Relaxed structures from a DFT study of O on C's site next to O on C's site in C (Fd-3m)

They can include metastable forms, forms that only their symmetry keeps from distorting, and reference structures, such as a clean host or a free molecule. Many lattices were held, and may come from another functional. Learned potentials proposed many of the starting structures, and made any amorphous part.

A supercell with the defect (214 C and 2 O atoms, charge -2), relaxed in r2SCAN:
216
Lattice="0 0 10.6793 0 -10.6793 0 10.6793 0 0" pbc="T T T"
C 0.434 -10.243 0.44
C 4.008 -10.238 0.443
C 7.563 -10.238 0.444
C 2.209 -8.496 0.429
C 5.791 -8.47 0.448
C 9.319 -8.476 0.437
C 3.969 -6.808 0.448
C 0.434 -6.707 0.403
C 7.558 -6.671 0.446
C 9.355 -4.899 0.44
C 0.434 -3.076 0.44
C 7.568 -3.115 0.45
C 2.227 -1.316 0.447
C 5.803 -1.319 0.449
C 9.338 -1.331 0.444
C 5.762 -4.888 0.47
O 2.296 -4.457 0.511
C 4.04 -3.052 0.457
C 3.112 -9.363 1.333
C 10.216 -9.36 1.33
C 6.681 -9.348 1.336
C 1.299 -7.627 1.322
C 4.906 -7.603 1.339
C 8.451 -7.565 1.33
O 3.043 -6.222 1.268
C 6.664 -5.781 1.339
C 10.257 -5.791 1.309
C 8.461 -4.009 1.333
C 1.371 -3.872 1.331
C 6.7 -2.203 1.343
C 10.228 -2.209 1.332
C 1.331 -0.441 1.336
C 4.905 -0.436 1.34
C 8.456 -0.441 1.335
C 4.905 -3.972 1.376
C 3.131 -2.183 1.35
C 2.224 -10.239 2.228
C 5.795 -10.233 2.23
C 9.34 -10.237 2.223
C 0.424 -8.483 2.214
C 4.012 -8.482 2.232
C 7.563 -8.448 2.225
C 2.227 -6.811 2.189
C 5.771 -6.666 2.224
C 9.354 -6.671 2.212
C 0.505 -4.896 2.167
C 7.569 -4.892 2.225
C 5.816 -3.08 2.224
C 9.356 -3.115 2.218
C 0.445 -1.325 2.23
C 4.017 -1.312 2.236
C 7.581 -1.326 2.225
C 2.239 -3.053 2.259
C 4.152 -4.717 2.368
C 1.329 -9.355 3.115
C 4.902 -9.351 3.122
C 8.454 -9.34 3.113
C 3.118 -7.604 3.126
C 6.67 -7.555 3.113
C 10.237 -7.568 3.101
C 1.391 -5.785 3.055
C 8.463 -5.784 3.107
C 4.896 -5.735 3.115
C 3.157 -3.972 3.124
C 6.686 -3.997 3.119
C 10.266 -4.005 3.091
C 1.346 -2.197 3.134
C 4.906 -2.206 3.125
C 8.465 -2.225 3.116
C 3.12 -0.436 3.125
C 6.684 -0.441 3.119
C 10.233 -0.443 3.116
C 0.443 -10.237 4.006
C 4.01 -10.233 4.014
C 7.568 -10.23 4.006
C 2.228 -8.471 4.011
C 9.346 -8.451 4
C 5.786 -8.448 4.006
C 0.468 -6.674 3.973
C 4.004 -6.666 3.99
C 7.568 -6.669 4.004
C 2.251 -4.89 3.98
C 5.805 -4.898 4.025
C 9.363 -4.895 3.988
C 0.459 -3.112 4.001
C 4.004 -3.081 4.035
C 7.575 -3.115 4.006
C 2.23 -1.32 4.022
C 5.793 -1.327 4.012
C 9.349 -1.336 4.005
C 3.115 -9.349 4.901
C 6.676 -9.339 4.896
C 10.233 -9.343 4.889
C 1.34 -7.564 4.884
C 4.893 -7.555 4.89
C 8.456 -7.562 4.889
C 3.119 -5.781 4.884
C 6.688 -5.777 4.909
C 10.25 -5.784 4.876
C 1.348 -4.008 4.884
C 4.899 -3.998 4.906
C 8.465 -4.005 4.891
C 3.123 -2.204 4.919
C 6.68 -2.225 4.899
C 10.239 -2.228 4.893
C 1.336 -0.443 4.899
C 4.899 -0.441 4.904
C 8.457 -0.445 4.895
C 2.224 -10.238 5.783
C 5.786 -10.23 5.788
C 9.344 -10.235 5.782
C 0.443 -8.454 5.773
C 7.564 -8.451 5.784
C 4.005 -8.448 5.783
C 2.226 -6.671 5.777
C 5.785 -6.669 5.788
C 9.348 -6.674 5.773
C 0.453 -4.896 5.775
C 4.006 -4.893 5.789
C 7.57 -4.898 5.789
C 2.23 -3.115 5.788
C 5.787 -3.114 5.794
C 9.35 -3.118 5.783
C 0.447 -1.34 5.784
C 4.006 -1.326 5.8
C 7.567 -1.335 5.786
C 1.333 -9.353 6.659
C 4.893 -9.34 6.674
C 8.452 -9.344 6.672
C 3.109 -7.564 6.671
C 6.669 -7.562 6.676
C 10.232 -7.565 6.664
C 1.334 -5.787 6.67
C 4.887 -5.784 6.683
C 8.449 -5.782 6.669
C 3.113 -4.008 6.682
C 6.671 -4.005 6.685
C 10.234 -4.011 6.67
C 1.335 -2.231 6.676
C 4.896 -2.225 6.685
C 8.455 -2.229 6.675
C 3.116 -0.441 6.676
C 6.675 -0.445 6.676
C 10.233 -0.45 6.671
C 2.217 -8.475 7.539
C 9.331 -4.902 7.55
C 0.44 -10.238 7.555
C 4.003 -10.237 7.559
C 7.562 -10.235 7.564
C 5.78 -8.451 7.566
C 9.339 -8.455 7.559
C 0.44 -6.682 7.552
C 3.992 -6.671 7.575
C 7.554 -6.674 7.568
C 2.221 -4.898 7.575
C 5.769 -4.895 7.582
C 0.446 -3.125 7.569
C 3.999 -3.115 7.575
C 7.563 -3.117 7.569
C 2.224 -1.331 7.558
C 5.786 -1.336 7.569
C 9.343 -1.34 7.563
C 3.11 -9.36 8.437
C 10.227 -9.352 8.447
C 1.335 -7.598 8.424
C 10.214 -5.782 8.434
C 3.112 -2.208 8.448
C 1.329 -0.446 8.445
C 6.67 -9.343 8.454
C 4.881 -7.567 8.458
C 8.444 -7.565 8.453
C 3.089 -5.79 8.479
C 6.656 -5.784 8.47
C 1.336 -4.013 8.469
C 4.872 -4.005 8.486
C 8.451 -4.01 8.454
C 6.673 -2.228 8.459
C 10.233 -2.231 8.453
C 4.896 -0.442 8.452
C 8.451 -0.45 8.453
C 2.22 -10.243 9.334
C 5.786 -10.236 9.343
C 9.335 -10.238 9.339
C 0.433 -8.473 9.333
C 3.994 -8.482 9.324
C 7.554 -8.454 9.343
C 2.183 -6.707 9.334
C 9.333 -6.682 9.339
C 0.444 -4.944 9.344
C 2.221 -3.075 9.332
C 9.349 -3.125 9.345
C 0.438 -1.328 9.337
C 4.011 -1.325 9.344
C 7.565 -1.339 9.346
C 5.753 -6.674 9.368
C 3.949 -4.894 9.403
C 7.556 -4.896 9.352
C 5.782 -3.111 9.357
C 1.188 -5.962 10.091
C 1.322 -9.368 10.223
C 4.895 -9.354 10.229
C 8.438 -9.353 10.233
C 3.101 -7.626 10.2
C 6.664 -7.564 10.24
C 10.203 -7.6 10.235
C 8.45 -5.787 10.234
C 6.665 -4.008 10.247
C 10.248 -4.014 10.235
C 1.328 -2.198 10.227
C 4.915 -2.196 10.245
C 8.456 -2.231 10.234
C 3.116 -0.441 10.231
C 6.679 -0.442 10.236
C 10.225 -0.446 10.229
C 4.835 -5.783 10.291
C 3.113 -3.869 10.269
